Relaxed surfaces of IrSe2 (P-3m1)

Miller indices refer to the conventional cell with roughly a = 3.7 Å, c = 5.0 Å. A slab's termination, or an adsorbate's site, needn't be the most stable one. Unless it was free, the lattice is the bulk crystal's, which may come from another functional.

A (0001) slab (2 Ir and 4 Se atoms), relaxed in RPBE:
6
Lattice="3.6877 0 0 -1.8438 3.1936 0 0 0 22.1293" pbc="T T F"
Se 1.844 1.065 6.996
Ir 0 0 8.337
Se 0 2.129 9.662
Se 1.844 1.065 12.467
Ir 0 0 13.793
Se 0 2.129 15.133

A (0001) slab with H added as an adsorbate (1 H, 6 Ir and 12 Se atoms), relaxed in RPBE with the first 9 atoms held:
19
Lattice="0 6.3873 0 -5.5315 3.1936 0 0 0 22.1293" pbc="T T F"
Se -1.844 1.065 5.746
Se -3.688 4.258 5.746
Se 0 4.258 5.746
Ir 0 0 7.087
Ir -1.844 3.194 7.087
Ir -3.688 6.387 7.087
Se -3.688 2.129 8.412
Se 0 2.129 8.412
Se -1.844 5.323 8.412
Se -3.68 4.264 11.374
Se -0.011 4.264 11.373
Se -1.845 7.442 11.374
Ir -1.845 3.109 12.693
Ir -5.459 3.237 12.693
Ir -3.763 6.431 12.693
Se -1.845 5.323 13.862
Se -3.689 2.129 14.084
Se -0.001 2.13 14.084
H -1.847 5.325 15.371

A (0001) slab with H added as an adsorbate (1 H, 6 Ir and 12 Se atoms), relaxed in RPBE with the first 9 atoms held:
19
Lattice="0 6.3873 0 -5.5315 3.1936 0 0 0 22.1293" pbc="T T F"
Se -1.844 1.065 5.746
Se -3.688 4.258 5.746
Se 0 4.258 5.746
Ir 0 0 7.087
Ir -1.844 3.194 7.087
Ir -3.688 6.387 7.087
Se -3.688 2.129 8.412
Se 0 2.129 8.412
Se -1.844 5.323 8.412
Se -1.775 1.032 11.516
Se -3.741 4.228 11.512
Se -5.525 7.528 11.516
Ir -1.839 3.198 12.745
Ir -3.682 6.39 12.745
Ir -5.523 3.198 13.09
Se -3.543 2.052 14.174
Se -1.975 5.247 14.173
Se -5.526 5.487 14.174
H -5.522 3.199 14.661

A (0001) slab (6 Ir and 12 Se atoms), relaxed in RPBE with the first 9 atoms held:
18
Lattice="0 6.3873 0 -5.5315 3.1936 0 0 0 22.1293" pbc="T T F"
Se -1.844 1.065 5.746
Se -3.688 4.258 5.746
Se 0 4.258 5.746
Ir 0 0 7.087
Ir -1.844 3.194 7.087
Ir -3.688 6.387 7.087
Se -3.688 2.129 8.412
Se 0 2.129 8.412
Se -1.844 5.323 8.412
Se -3.663 4.274 11.341
Se -0.027 4.274 11.34
Se -1.845 7.423 11.341
Ir -1.845 3.136 12.668
Ir -5.482 3.224 12.668
Ir -3.739 6.417 12.667
Se -1.845 5.323 13.932
Se -3.689 2.129 14.051
Se -0.001 2.13 14.051

A (0001) slab with CO added as an adsorbate (1 C, 6 Ir, 1 O and 12 Se atoms), relaxed in RPBE with the first 9 atoms held:
20
Lattice="0 6.3873 0 -5.5315 3.1936 0 0 0 22.1293" pbc="T T F"
Se -1.844 1.065 5.746
Se -3.688 4.258 5.746
Se 0 4.258 5.746
Ir 0 0 7.087
Ir -1.844 3.194 7.087
Ir -3.688 6.387 7.087
Se -3.688 2.129 8.412
Se 0 2.129 8.412
Se -1.844 5.323 8.412
Se -1.841 7.448 12.508
Se -3.679 4.25 12.822
Se -5.521 7.446 12.822
Ir -1.83 3.026 14.062
Ir -3.537 6.457 14.062
Ir -0.139 6.466 14.061
Se -1.836 5.219 15.413
Se -5.439 5.366 15.414
Se -3.761 8.557 15.406
C -2.279 1.324 19.413
O -3.033 1.777 20.138

A (0001) slab (6 Ir and 12 Se atoms), relaxed in RPBE with the first 9 atoms held:
18
Lattice="0 6.3873 0 -5.5315 3.1936 0 0 0 22.1293" pbc="T T F"
Se -1.844 1.065 5.746
Se -3.688 4.258 5.746
Se 0 4.258 5.746
Ir 0 0 7.087
Ir -1.844 3.194 7.087
Ir -3.688 6.387 7.087
Se -3.688 2.129 8.412
Se 0 2.129 8.412
Se -1.844 5.323 8.412
Se -1.841 7.448 12.508
Se -3.679 4.25 12.822
Se -5.521 7.446 12.822
Ir -1.83 3.026 14.062
Ir -3.537 6.457 14.062
Ir -0.139 6.466 14.061
Se -1.836 5.219 15.413
Se -5.439 5.366 15.414
Se -3.761 8.557 15.406
